Relaxed structures: W(110) on ThO2(111) (fluorite structure)

The metal film is strained to fit the substrate, and the learned potential PET-MAD placed it. DFT then relaxed the substrate's upper half and the film's two nearest planes, with the rest of the film rigid.

The substrate's slab alone (48 O and 24 Th atoms), relaxed in r2SCAN+rVV10:
72
Lattice="7.901 6.8425 0 -7.901 6.8425 0 0 0 27.8635" pbc="T T F"
O -0.001 2.281 5.5
O -5.927 5.703 5.5
O -1.977 5.703 5.5
O 1.974 5.703 5.5
O 5.924 5.703 5.5
O -3.952 9.124 5.5
O -0.001 9.124 5.5
O 3.949 9.124 5.5
Th -3.953 4.563 6.263
Th -0.002 4.563 6.263
Th 3.948 4.563 6.263
Th -5.928 7.984 6.263
Th -1.977 7.984 6.263
Th 1.973 7.984 6.263
Th 5.924 7.984 6.263
Th -0.002 11.405 6.263
O -0.001 0 7.082
O -1.977 3.421 7.082
O 1.974 3.421 7.082
O -3.952 6.842 7.082
O -0.001 6.842 7.082
O 3.949 6.842 7.082
O -1.977 10.264 7.082
O 1.974 10.264 7.082
O -3.951 4.561 8.637
O 0 4.561 8.637
O 3.95 4.561 8.637
O -5.926 7.982 8.637
O -1.975 7.982 8.637
O 1.975 7.982 8.637
O 5.926 7.982 8.637
O 0 11.404 8.637
Th 0 0 9.46
Th -1.975 3.421 9.46
Th 1.975 3.421 9.46
Th -3.95 6.842 9.46
Th 0 6.843 9.46
Th 3.95 6.843 9.46
Th -1.975 10.264 9.46
Th 1.975 10.264 9.46
O 0 2.28 10.284
O -5.925 5.702 10.284
O -1.975 5.702 10.284
O 1.976 5.702 10.284
O 5.926 5.702 10.284
O -3.95 9.123 10.284
O 0 9.123 10.284
O 3.951 9.123 10.284
O 0.001 0.001 11.839
O -1.974 3.422 11.839
O 1.976 3.422 11.839
O -3.949 6.843 11.839
O 0.001 6.843 11.839
O 3.951 6.843 11.839
O -1.974 10.264 11.839
O 1.976 10.264 11.839
Th 0 2.282 12.657
Th -5.926 5.703 12.657
Th -1.975 5.703 12.657
Th 1.975 5.703 12.657
Th 5.926 5.703 12.657
Th -3.95 9.124 12.657
Th 0 9.124 12.657
Th 3.951 9.124 12.657
O -3.949 4.562 13.42
O 0.001 4.562 13.42
O 3.952 4.562 13.42
O -5.925 7.984 13.42
O -1.974 7.984 13.42
O 1.976 7.984 13.42
O 5.927 7.984 13.42
O 0.001 11.405 13.42

The strained film alone (60 W atoms), relaxed in r2SCAN+rVV10:
60
Lattice="7.901 6.8425 0 -7.901 6.8425 0 0 0 27.8635" pbc="T T F"
W -1.395 1.535 15.784
W 1.766 1.535 15.784
W -2.975 3.816 15.784
W 0.185 3.816 15.784
W 3.346 3.816 15.784
W -4.555 6.097 15.784
W -1.395 6.097 15.784
W 1.766 6.097 15.784
W 4.926 6.097 15.784
W -2.975 8.378 15.784
W 0.185 8.378 15.784
W 3.346 8.378 15.784
W -1.395 10.659 15.784
W 1.766 10.659 15.784
W 0.185 12.939 15.784
W 0.188 1.535 17.919
W -1.392 3.816 17.919
W 1.768 3.816 17.919
W -6.133 6.097 17.919
W -2.972 6.097 17.919
W 0.188 6.097 17.919
W 3.348 6.097 17.919
W 6.509 6.097 17.919
W -4.553 8.377 17.919
W -1.392 8.378 17.919
W 1.768 8.378 17.919
W 4.929 8.377 17.919
W -2.972 10.658 17.919
W 0.188 10.658 17.919
W 3.348 10.658 17.919
W -1.392 1.535 20.147
W 1.768 1.535 20.147
W -2.972 3.816 20.147
W 0.188 3.816 20.147
W 3.349 3.816 20.147
W -4.552 6.097 20.147
W -1.392 6.097 20.147
W 1.768 6.097 20.147
W 4.929 6.097 20.147
W -2.972 8.377 20.147
W 0.188 8.377 20.147
W 3.349 8.377 20.147
W -1.392 10.658 20.147
W 1.768 10.658 20.147
W 0.188 12.939 20.147
W 0.188 1.535 22.382
W -1.392 3.816 22.382
W 1.768 3.816 22.382
W -6.133 6.097 22.382
W -2.972 6.097 22.382
W 0.188 6.097 22.382
W 3.349 6.097 22.382
W 6.509 6.097 22.382
W -4.552 8.377 22.382
W -1.392 8.377 22.382
W 1.768 8.377 22.382
W 4.929 8.377 22.382
W -2.972 10.658 22.382
W 0.188 10.658 22.382
W 3.349 10.658 22.382
